Relaxed structures from a DFT study of Cu on W's site at the 1/2⟨111⟩ edge dislocation in W (Im-3m)

They can include metastable forms and reference structures, such as a clean host or a free molecule. Learned potentials proposed many of the starting structures, and made any amorphous part.

The defect in the dipole's cell (CuW608), relaxed in PBEsol with the first 430 atoms held:
609
Lattice="39.8148 0 0 0.4843 31.2347 -2.5757 0 0 7.7272" pbc="T T T"
W 19.298 15.622 -1.289
W 0.711 15.689 -1.291
W 3.355 15.82 -1.294
W 16.659 15.759 -1.286
W 6.01 15.929 -1.294
W 14.012 15.882 -1.284
W 8.679 15.984 -1.291
W 11.351 15.967 -1.287
W 0.592 20.234 -1.29
W 19.429 20.182 -1.291
W 3.272 20.339 -1.292
W 16.762 20.297 -1.286
W 5.967 20.417 -1.292
W 11.377 20.444 -1.288
W 14.076 20.389 -1.286
W 8.672 20.455 -1.29
W 3.152 24.807 -1.289
W 16.925 24.777 -1.291
W 5.909 24.88 -1.291
W 8.663 24.918 -1.29
W 11.415 24.911 -1.289
W 14.168 24.861 -1.289
W 19.92 29.047 -1.291
W 40.011 29.091 -1.287
W 3.028 29.21 -1.289
W 17.08 29.177 -1.29
W 5.849 29.31 -1.29
W 14.257 29.289 -1.29
W 8.653 29.368 -1.291
W 11.45 29.361 -1.29
W 5.374 9.097 -0.057
W 7.901 9.272 -0.063
W 0.574 0.068 -0.001
W 17.627 0.074 -0.002
W 3.426 0.197 -0.001
W 14.772 0.211 -0.003
W 6.273 0.311 -0.003
W 11.928 0.324 0
W 9.102 0.365 -0.002
W 26.237 4.12 -0.001
W 29.012 4.095 0
W 31.789 4.123 0.001
W 23.455 4.192 0
W 34.573 4.195 0
W 20.657 4.295 0.002
W 37.372 4.295 -0.003
W 0.37 4.408 -0.006
W 17.84 4.415 0.005
W 3.21 4.536 -0.01
W 14.991 4.553 0.006
W 6.105 4.687 -0.01
W 12.079 4.715 -0.001
W 9.093 4.819 0
W 23.569 8.638 -0.002
W 26.292 8.576 -0.002
W 29.019 8.553 -0.001
W 31.748 8.574 0.001
W 34.474 8.634 0.002
W 20.855 8.729 0.001
W 37.193 8.722 -0.002
W 18.154 8.838 0.008
W 39.901 8.827 -0.008
W 2.76 8.949 -0.023
W 15.489 8.968 0.026
W 10.375 9.293 0.041
W 29.024 13.022 -0.001
W 31.713 13.048 0.002
W 23.664 13.137 -0.005
W 26.338 13.055 -0.004
W 34.39 13.124 0.003
W 37.052 13.234 0.002
W 21.007 13.252 -0.003
W 18.364 13.384 -0.001
W 39.701 13.363 0
W 2.523 13.502 -0.004
W 15.731 13.528 0.002
W 5.157 13.643 -0.005
W 7.801 13.742 -0.004
W 13.098 13.666 0.002
W 10.452 13.753 0
W 21.111 17.813 -0.002
W 18.472 17.949 0.001
W 39.592 17.923 -0.003
W 2.43 18.047 -0.005
W 5.097 18.148 -0.005
W 15.82 18.071 0.002
W 7.779 18.21 -0.003
W 10.468 18.217 0
W 13.151 18.166 0.002
W 18.644 22.481 -0.005
W 2.308 22.552 -0.002
W 5.031 22.632 -0.004
W 15.933 22.578 -0.001
W 7.758 22.681 -0.003
W 10.486 22.687 -0.001
W 13.212 22.651 0
W 18.875 26.91 -0.005
W 2.158 26.983 0
W 16.072 27.02 -0.002
W 4.952 27.076 -0.002
W 7.733 27.134 -0.003
W 10.508 27.145 -0.002
W 13.285 27.104 -0.001
W 38.972 31.217 -0.001
W 12.895 9.13 0.063
W 7.845 6.914 1.249
W 22.458 2.027 1.288
W 36.509 2.071 1.286
W 19.623 2.152 1.289
W 39.346 2.193 1.285
W 2.385 2.325 1.284
W 16.77 2.29 1.288
W 13.895 2.44 1.286
W 5.261 2.468 1.286
W 8.141 2.579 1.282
W 11.014 2.568 1.288
W 28.098 6.325 1.287
W 30.85 6.332 1.288
W 22.591 6.436 1.289
W 25.346 6.362 1.287
W 33.605 6.383 1.288
W 19.829 6.534 1.292
W 36.365 6.465 1.286
W 17.058 6.646 1.3
W 39.13 6.564 1.281
W 2.091 6.674 1.271
W 4.908 6.789 1.259
W 14.248 6.765 1.31
W 11.331 6.902 1.325
W 25.418 10.831 1.284
W 28.12 10.79 1.286
W 30.826 10.796 1.288
W 33.528 10.847 1.29
W 22.728 10.913 1.284
W 36.219 10.936 1.29
W 20.054 11.022 1.287
W 38.894 11.047 1.287
W 17.401 11.149 1.293
W 1.731 11.175 1.279
W 4.355 11.326 1.27
W 14.775 11.3 1.302
W 6.958 11.479 1.267
W 9.565 11.543 1.288
W 12.173 11.461 1.306
W 22.818 15.442 1.283
W 20.178 15.576 1.285
W 38.766 15.598 1.287
W 1.592 15.734 1.284
W 17.539 15.714 1.289
W 14.896 15.844 1.292
W 4.239 15.86 1.281
W 12.24 15.945 1.29
W 6.899 15.955 1.283
W 9.57 15.986 1.287
W 1.483 20.271 1.284
W 17.653 20.261 1.288
W 4.169 20.369 1.283
W 6.868 20.435 1.285
W 12.278 20.431 1.289
W 14.973 20.361 1.29
W 9.574 20.457 1.287
W 1.309 24.746 1.289
W 17.845 24.745 1.283
W 4.072 24.835 1.286
W 15.086 24.836 1.286
W 6.828 24.898 1.285
W 9.58 24.921 1.286
W 12.332 24.899 1.287
W 1.141 29.131 1.288
W 18.025 29.135 1.285
W 3.97 29.246 1.286
W 6.786 29.336 1.285
W 12.383 29.343 1.285
W 15.196 29.255 1.286
W 9.586 29.374 1.285
W 3.644 8.994 2.544
W 6.228 9.16 2.504
W 8.746 9.3 2.54
W 18.579 0.028 2.575
W 1.525 0.112 2.575
W 4.377 0.238 2.574
W 15.724 0.166 2.573
W 7.218 0.338 2.571
W 12.874 0.291 2.574
W 10.042 0.362 2.574
W 27.163 4.106 2.575
W 29.937 4.099 2.576
W 32.716 4.143 2.576
W 24.384 4.164 2.575
W 35.505 4.226 2.575
W 21.591 4.258 2.577
W 38.308 4.331 2.572
W 1.313 4.449 2.568
W 18.781 4.373 2.579
W 15.946 4.505 2.583
W 4.167 4.583 2.566
W 7.089 4.737 2.574
W 13.058 4.661 2.581
W 10.076 4.81 2.566
W 24.476 8.614 2.573
W 27.2 8.563 2.574
W 29.928 8.555 2.576
W 32.656 8.59 2.577
W 21.758 8.696 2.575
W 35.381 8.661 2.577
W 19.052 8.8 2.581
W 38.098 8.755 2.572
W 0.982 8.865 2.564
W 16.375 8.921 2.593
W 13.754 9.07 2.625
W 11.222 9.255 2.642
W 27.232 13.038 2.573
W 29.921 13.024 2.576
W 24.554 13.105 2.571
W 32.607 13.068 2.578
W 21.891 13.211 2.572
W 35.28 13.158 2.579
W 19.244 13.339 2.574
W 37.936 13.276 2.577
W 0.766 13.408 2.574
W 16.608 13.479 2.577
W 3.401 13.55 2.571
W 13.976 13.623 2.578
W 6.037 13.683 2.571
W 11.336 13.732 2.577
W 8.685 13.758 2.573
W 19.353 17.905 2.576
W 0.66 17.966 2.572
W 16.705 18.033 2.577
W 3.317 18.084 2.57
W 14.043 18.138 2.578
W 5.99 18.174 2.571
W 8.675 18.219 2.573
W 11.364 18.205 2.576
W 16.838 22.548 2.574
W 3.215 22.581 2.572
W 14.12 22.63 2.576
W 5.939 22.653 2.572
W 8.667 22.688 2.573
W 11.395 22.68 2.575
W 3.09 27.016 2.574
W 17.005 26.986 2.572
W 5.88 27.1 2.573
W 8.658 27.144 2.573
W 11.433 27.137 2.574
W 14.212 27.08 2.574
W 20.015 31.216 2.575
W 3.022 6.712 3.841
W 5.87 6.835 3.829
W 5.223 11.382 3.842
W 7.826 11.514 3.846
W 20.57 2.109 3.864
W 37.454 2.111 3.861
W 0.48 2.236 3.86
W 17.724 2.243 3.864
W 3.342 2.372 3.86
W 14.856 2.39 3.862
W 6.223 2.512 3.862
W 11.973 2.532 3.86
W 9.099 2.584 3.859
W 26.263 6.345 3.862
W 29.015 6.322 3.863
W 31.768 6.345 3.864
W 23.51 6.408 3.863
W 34.524 6.407 3.863
W 20.75 6.499 3.866
W 37.286 6.497 3.86
W 0.238 6.599 3.854
W 17.984 6.607 3.872
W 15.193 6.724 3.884
W 8.96 6.919 3.85
W 12.319 6.864 3.899
W 26.318 10.813 3.861
W 29.022 10.786 3.862
W 31.728 10.808 3.864
W 23.624 10.882 3.859
W 34.427 10.874 3.866
W 20.943 10.983 3.861
W 37.113 10.971 3.865
W 18.283 11.105 3.866
W 39.78 11.088 3.86
W 2.609 11.222 3.852
W 15.648 11.246 3.874
W 13.041 11.413 3.883
W 10.437 11.53 3.874
W 21.058 15.53 3.86
W 37.005 15.508 3.865
W 39.646 15.643 3.862
W 18.419 15.668 3.863
W 2.473 15.778 3.858
W 15.778 15.802 3.867
W 5.124 15.897 3.857
W 13.127 15.916 3.867
W 7.788 15.974 3.86
W 10.46 15.981 3.864
W 18.542 20.222 3.863
W 2.377 20.306 3.859
W 15.868 20.331 3.865
W 5.068 20.395 3.859
W 7.77 20.447 3.861
W 13.178 20.412 3.865
W 10.476 20.453 3.863
W 18.767 24.71 3.857
W 2.231 24.778 3.863
W 16.005 24.808 3.861
W 4.99 24.859 3.861
W 7.746 24.911 3.861
W 10.498 24.919 3.862
W 13.25 24.882 3.862
W 18.971 29.092 3.86
W 2.086 29.171 3.863
W 16.137 29.217 3.861
W 4.91 29.28 3.861
W 13.319 29.319 3.861
W 7.72 29.356 3.861
W 10.518 29.371 3.861
W 16.676 0.12 5.149
W 5.325 0.277 5.149
W 13.822 0.253 5.149
W 8.161 0.356 5.148
W 36.438 4.259 5.149
W 39.246 4.369 5.146
W 2.259 4.491 5.142
W 5.133 4.634 5.141
W 11.078 4.768 5.137
W 25.384 8.593 5.149
W 39.001 8.79 5.146
W 1.873 8.905 5.135
W 4.513 9.043 5.108
W 7.064 9.223 5.073
W 28.128 13.027 5.149
W 25.445 13.078 5.147
W 22.777 13.173 5.147
W 20.125 13.295 5.148
W 1.645 13.455 5.149
W 4.278 13.598 5.146
W 6.918 13.717 5.147
W 1.544 18.008 5.147
W 4.206 18.118 5.146
W 6.884 18.195 5.147
W 17.742 22.515 5.148
W 4.122 22.608 5.147
W 6.848 22.669 5.148
W 17.939 26.949 5.147
W 6.806 27.119 5.148
W 9.583 27.148 5.149
W 15.141 27.052 5.149
W 39.438 0.025 5.15
W 2.475 0.155 5.151
W 10.984 0.347 5.151
W 25.311 4.14 5.151
W 28.088 4.098 5.151
W 30.863 4.108 5.152
W 22.524 4.224 5.152
W 33.644 4.167 5.151
W 19.72 4.334 5.154
W 16.896 4.459 5.158
W 14.028 4.606 5.156
W 8.095 4.783 5.159
W 28.11 8.556 5.15
W 30.838 8.562 5.152
W 33.565 8.611 5.153
W 22.663 8.666 5.15
W 36.287 8.69 5.151
W 19.952 8.763 5.154
W 17.263 8.878 5.163
W 14.616 9.017 5.187
W 12.057 9.2 5.225
W 9.556 9.3 5.156
W 30.817 13.033 5.152
W 33.499 13.094 5.154
W 36.167 13.195 5.154
W 38.819 13.319 5.152
W 17.486 13.431 5.151
W 14.854 13.577 5.154
W 12.218 13.703 5.154
W 9.568 13.762 5.15
W 20.233 17.86 5.15
W 17.589 17.992 5.153
W 14.932 18.106 5.154
W 9.572 18.221 5.15
W 12.259 18.189 5.153
W 1.403 22.52 5.151
W 15.027 22.606 5.151
W 9.577 22.69 5.15
W 12.304 22.668 5.151
W 1.223 26.947 5.152
W 4.022 27.047 5.15
W 12.358 27.123 5.15
W 20.968 31.17 5.151
W 21.515 2.067 6.44
W 18.675 2.197 6.44
W 38.399 2.151 6.436
W 1.431 2.28 6.436
W 15.814 2.339 6.439
W 4.301 2.42 6.437
W 12.933 2.49 6.436
W 7.182 2.55 6.436
W 10.057 2.582 6.439
W 27.181 6.332 6.438
W 29.933 6.325 6.439
W 24.428 6.383 6.439
W 32.686 6.362 6.44
W 35.444 6.435 6.438
W 21.671 6.467 6.441
W 38.208 6.53 6.435
W 1.163 6.636 6.426
W 18.907 6.569 6.446
W 3.961 6.749 6.413
W 6.849 6.882 6.393
W 27.219 10.799 6.437
W 29.924 10.788 6.439
W 32.629 10.825 6.441
W 21.835 10.947 6.436
W 24.52 10.855 6.435
W 35.324 10.903 6.442
W 38.005 11.008 6.439
W 0.849 11.131 6.433
W 19.167 11.063 6.44
W 16.523 11.196 6.447
W 3.483 11.273 6.424
W 6.089 11.435 6.417
W 8.694 11.537 6.429
W 21.938 15.485 6.435
W 37.886 15.553 6.44
W 16.128 6.685 6.456
W 13.293 6.811 6.466
W 10.273 6.922 6.451
W 13.906 11.357 6.457
W 11.304 11.501 6.455
W 29.9 19.73 -1.262
W 27.298 19.762 -1.29
W 32.507 19.81 -1.261
W 24.69 19.887 -1.302
W 22.072 20.046 -1.296
W 35.115 19.967 -1.273
W 37.749 20.109 -1.283
W 28.269 24.307 -1.287
W 25.284 24.432 -1.317
W 34.644 24.49 -1.268
W 22.46 24.557 -1.304
W 37.439 24.605 -1.277
W 0.39 24.712 -1.285
W 19.687 24.674 -1.296
W 28.53 28.651 -1.311
W 31.411 28.68 -1.297
W 25.66 28.753 -1.295
W 34.291 28.816 -1.293
W 22.777 28.906 -1.292
W 37.163 28.963 -1.288
W 31.755 24.364 -1.234
W 26.537 22.055 -0.055
W 30.502 26.491 -0.054
W 26.383 17.547 0.001
W 29.029 17.496 0.006
W 31.675 17.534 0.008
W 34.316 17.644 0.006
W 23.743 17.666 -0.002
W 36.951 17.785 0.002
W 29.03 22.031 0.032
W 23.974 22.223 -0.03
W 34.096 22.189 0.043
W 36.73 22.333 0.015
W 21.33 22.365 -0.011
W 39.413 22.45 0.004
W 27.496 26.477 0.009
W 24.555 26.64 -0.01
W 33.47 26.604 0.004
W 21.697 26.784 -0.008
W 36.34 26.75 0.005
W 39.167 26.874 0.002
W 27.611 30.891 -0.008
W 30.431 30.876 -0.003
W 24.773 30.989 -0.004
W 33.266 30.959 -0.004
W 21.919 31.124 0
W 36.118 31.085 -0.004
W 31.541 22.028 0.089
Cu 29.998 24.288 1.156
W 25.279 1.922 1.285
W 28.079 1.867 1.285
W 30.874 1.883 1.285
W 33.683 1.96 1.287
W 25.471 15.33 1.284
W 28.137 15.267 1.287
W 30.806 15.275 1.293
W 33.47 15.348 1.294
W 36.122 15.464 1.291
W 28.167 19.743 1.283
W 25.556 19.83 1.273
W 30.768 19.757 1.318
W 33.375 19.858 1.312
W 22.948 19.995 1.279
W 35.991 20.015 1.3
W 20.312 20.138 1.284
W 38.633 20.152 1.29
W 26.242 24.373 1.254
W 32.782 24.388 1.322
W 23.4 24.518 1.268
W 35.587 24.529 1.307
W 20.609 24.636 1.278
W 38.362 24.642 1.295
W 29.49 28.638 1.277
W 26.615 28.708 1.277
W 32.374 28.724 1.284
W 23.735 28.857 1.284
W 35.253 28.868 1.286
W 20.869 29.001 1.285
W 38.115 29.006 1.288
W 27.369 21.98 2.534
W 24.839 22.17 2.538
W 31.481 26.47 2.541
W 27.264 17.519 2.577
W 29.912 17.497 2.581
W 24.623 17.623 2.575
W 32.557 17.565 2.582
W 35.195 17.69 2.581
W 21.989 17.764 2.574
W 37.831 17.831 2.576
W 29.866 22.038 2.607
W 34.967 22.24 2.607
W 22.219 22.321 2.56
W 19.543 22.443 2.57
W 37.622 22.375 2.586
W 0.501 22.486 2.578
W 28.503 26.392 2.557
W 25.525 26.582 2.564
W 22.644 26.739 2.567
W 34.433 26.656 2.58
W 37.286 26.793 2.581
W 19.812 26.871 2.57
W 40.103 26.911 2.577
W 25.724 30.948 2.573
W 28.554 30.867 2.567
W 31.375 30.896 2.571
W 34.217 30.999 2.573
W 22.871 31.078 2.575
W 37.069 31.129 2.573
W 32.388 22.08 2.656
W 27.22 24.334 3.83
W 24.332 24.476 3.846
W 21.533 24.598 3.849
W 27.585 28.647 3.842
W 26.213 1.898 3.861
W 29.009 1.866 3.861
W 31.808 1.903 3.862
W 23.401 1.989 3.863
W 34.622 1.994 3.862
W 26.359 15.304 3.86
W 29.027 15.263 3.865
W 31.696 15.292 3.869
W 23.702 15.401 3.859
W 34.356 15.384 3.87
W 29.035 19.718 3.869
W 26.428 19.788 3.852
W 31.632 19.78 3.885
W 23.822 19.944 3.853
W 34.244 19.913 3.885
W 21.194 20.093 3.858
W 36.869 20.063 3.872
W 39.519 20.193 3.863
W 30.777 24.294 3.906
W 33.703 24.447 3.896
W 36.513 24.566 3.879
W 39.284 24.678 3.869
W 30.456 28.645 3.855
W 24.698 28.802 3.859
W 33.326 28.762 3.854
W 36.209 28.916 3.862
W 21.823 28.955 3.86
W 39.063 29.049 3.865
W 22.867 17.716 5.149
W 28.218 21.963 5.119
W 25.695 22.111 5.107
W 23.101 22.274 5.13
W 20.439 22.404 5.142
W 29.49 26.393 5.131
W 26.503 26.519 5.146
W 32.488 26.538 5.143
W 23.596 26.692 5.142
W 20.753 26.829 5.144
W 26.667 30.915 5.143
W 29.492 30.863 5.143
W 32.321 30.925 5.147
W 23.823 31.033 5.15
W 35.166 31.041 5.147
W 38.021 31.173 5.149
W 28.146 17.503 5.154
W 30.794 17.511 5.16
W 25.502 17.583 5.153
W 33.436 17.604 5.157
W 36.073 17.738 5.156
W 38.711 17.877 5.15
W 30.705 21.97 5.235
W 33.231 22.142 5.212
W 35.843 22.29 5.174
W 38.514 22.413 5.158
W 35.389 26.705 5.157
W 38.227 26.834 5.155
W 27.147 1.879 6.436
W 29.941 1.87 6.436
W 32.744 1.929 6.438
W 24.34 1.954 6.437
W 35.565 2.031 6.438
W 27.247 15.28 6.438
W 29.916 15.265 6.442
W 32.583 15.318 6.446
W 24.586 15.364 6.435
W 35.239 15.423 6.444
